Relaxed structures: Fm-3m Rb2PtCl6(111) on Fd-3m Si(111)

1 cell of Rb2PtCl6(111) on 3 of Si(111), with [1-10] along [1-21]; the film is strained by −4.4% and −4.4% in the plane and +2.9% along its normal. The learned potential PET-MAD placed the film on the substrate, for up to three pairs of terminations. DFT then relaxed up to 6 Å on each side of the interface, with the rest of the substrate held and the rest of the film rigid, and the same atoms of each slab alone.

The interface (24 Cl, 3 H, 4 Pt, 8 Rb and 48 Si atoms), relaxed in r2SCAN+rVV10:
87
Lattice="0 6.6516 0 -5.7604 -3.3258 0 0 0 61.44" pbc="T T F"
H -3.829 0.006 6.964
H -5.749 3.332 6.964
H -1.909 3.332 6.964
Si -3.832 0.004 8.458
Si -5.752 3.33 8.458
Si -1.911 3.33 8.458
Si -5.753 1.111 9.214
Si -1.913 1.111 9.214
Si -3.833 4.437 9.214
Si -5.751 1.112 11.563
Si -1.911 1.112 11.563
Si -3.831 4.438 11.563
Si -5.751 -1.106 12.343
Si -3.831 2.22 12.343
Si -1.911 5.546 12.343
Si -1.92 -1.109 14.69
Si -3.84 2.217 14.69
Si 0 2.217 14.69
Si -3.84 0 15.474
Si 0 0 15.474
Si -1.92 3.326 15.474
Si -3.84 0 17.825
Si 0 0 17.825
Si -1.92 3.326 17.825
Si -3.84 -2.217 18.609
Si -1.92 1.109 18.609
Si 0 4.434 18.609
Si -3.84 -2.217 20.961
Si -1.92 1.109 20.961
Si 0 4.434 20.961
Si -1.92 -1.109 21.745
Si -3.84 2.217 21.745
Si 0 2.217 21.745
Si -1.92 -1.109 24.096
Si -3.84 2.217 24.096
Si 0 2.217 24.096
Si -3.84 0 24.88
Si 0 0 24.88
Si -1.92 3.326 24.88
Si -5.754 -3.304 27.243
Si -3.848 -0.03 27.239
Si -1.94 3.338 27.23
Si -1.944 1.12 27.98
Si -0.001 4.441 27.958
Si -3.838 4.42 28.12
Si -1.928 1.157 30.325
Si -0.039 4.389 30.292
Si -3.889 -2.195 30.54
Si -1.886 -1.055 31.07
Si -3.908 2.161 31.134
Si -0.062 2.246 31.185
Cl -1.375 -0.745 33.099
Cl -4.001 1.549 33.277
Cl -4.104 -1.928 34.101
Rb -1.245 2.689 34.373
Pt -4.854 2.886 35.253
Cl -5.692 1.1 36.45
Cl -0.112 0.888 36.802
Cl -2.835 2.615 37.004
Rb -2.964 -0.741 37.147
Rb -4.825 2.614 39.832
Cl -4.777 -0.709 39.935
Cl -1.965 0.907 39.936
Cl -1.971 4.315 39.937
Pt -2.905 -0.713 41.314
Cl -3.838 0.912 42.69
Cl -3.844 4.318 42.69
Cl -1.033 5.933 42.692
Rb -0.986 2.613 42.797
Rb -2.905 -0.711 45.675
Cl -0.051 0.989 45.779
Cl -2.857 2.617 45.777
Cl -0.045 4.232 45.778
Pt -0.985 2.613 47.156
Cl -4.873 -0.719 48.534
Cl -1.924 0.992 48.532
Cl -1.918 4.238 48.532
Rb -4.826 2.613 48.639
Rb -0.982 2.615 51.496
Cl -3.886 0.993 51.642
Cl -3.885 4.233 51.639
Cl -0.935 5.937 51.637
Pt -4.824 2.614 53.028
Rb -2.907 -0.711 54.364
Cl -0.007 0.921 54.393
Cl -2.943 2.613 54.398
Cl -0.01 4.307 54.394

The strained slab of Fm-3m Rb2PtCl6(111) alone (24 Cl, 4 Pt and 8 Rb atoms), relaxed in r2SCAN+rVV10:
36
Lattice="0 6.6516 0 -5.7604 -3.3258 0 0 0 33.6" pbc="T T F"
Cl -3.958 1.01 6.668
Rb -1.06 2.639 6.691
Cl -3.957 4.272 6.676
Cl -1.022 5.966 6.669
Pt -4.901 2.638 8.028
Cl -0.078 0.93 9.416
Cl -3.03 2.634 9.415
Cl -0.077 4.34 9.409
Rb -2.982 -0.691 9.546
Rb -4.908 2.632 12.398
Cl -4.86 -0.691 12.5
Cl -2.048 0.924 12.502
Cl -2.053 4.333 12.503
Pt -2.988 -0.695 13.879
Cl -3.921 0.93 15.255
Cl -3.927 4.336 15.255
Cl -1.116 5.95 15.257
Rb -1.069 2.631 15.362
Rb -2.988 -0.694 18.24
Cl -0.133 1.007 18.345
Cl -2.94 2.635 18.343
Cl -0.128 4.25 18.344
Pt -1.068 2.631 19.721
Cl -4.956 -0.701 21.099
Cl -2.007 1.01 21.098
Cl -2 4.256 21.097
Rb -4.909 2.631 21.204
Rb -1.064 2.632 24.062
Cl -3.968 1.01 24.207
Cl -3.968 4.251 24.205
Cl -1.018 5.955 24.203
Pt -4.907 2.632 25.593
Rb -2.99 -0.693 26.93
Cl -0.09 0.939 26.959
Cl -3.026 2.631 26.964
Cl -0.092 4.325 26.959
